Relaxed crystal structures

CaAl2O4 (Pna21), relaxed in r2SCAN:
{"group": "Pna2_1", "cell": {"a": 10.086, "b": 7.635, "c": 8.916}, "sites": [["Ca", "4a", 0.1109, 0.0019, 0], ["Ca", "4a", 0.1765, 0.4957, 0.0447], ["Al", "4a", 0.0928, 0.6876, 0.6716], ["Al", "4a", 0.1171, 0.2894, 0.6714], ["Al", "4a", 0.1292, 0.6952, 0.3458], ["Al", "4a", 0.1535, 0.2484, 0.3449], ["O", "4a", 0.039, 0.4814, 0.6156], ["O", "4a", 0.04, 0.2396, 0.8438], ["O", "4a", 0.0501, 0.1847, 0.1967], ["O", "4a", 0.0942, 0.1512, 0.5137], ["O", "4a", 0.1817, 0.6723, 0.8388], ["O", "4a", 0.1853, 0.4756, 0.3268], ["O", "4a", 0.1941, 0.7566, 0.522], ["O", "4a", 0.2076, 0.7948, 0.1879]]}
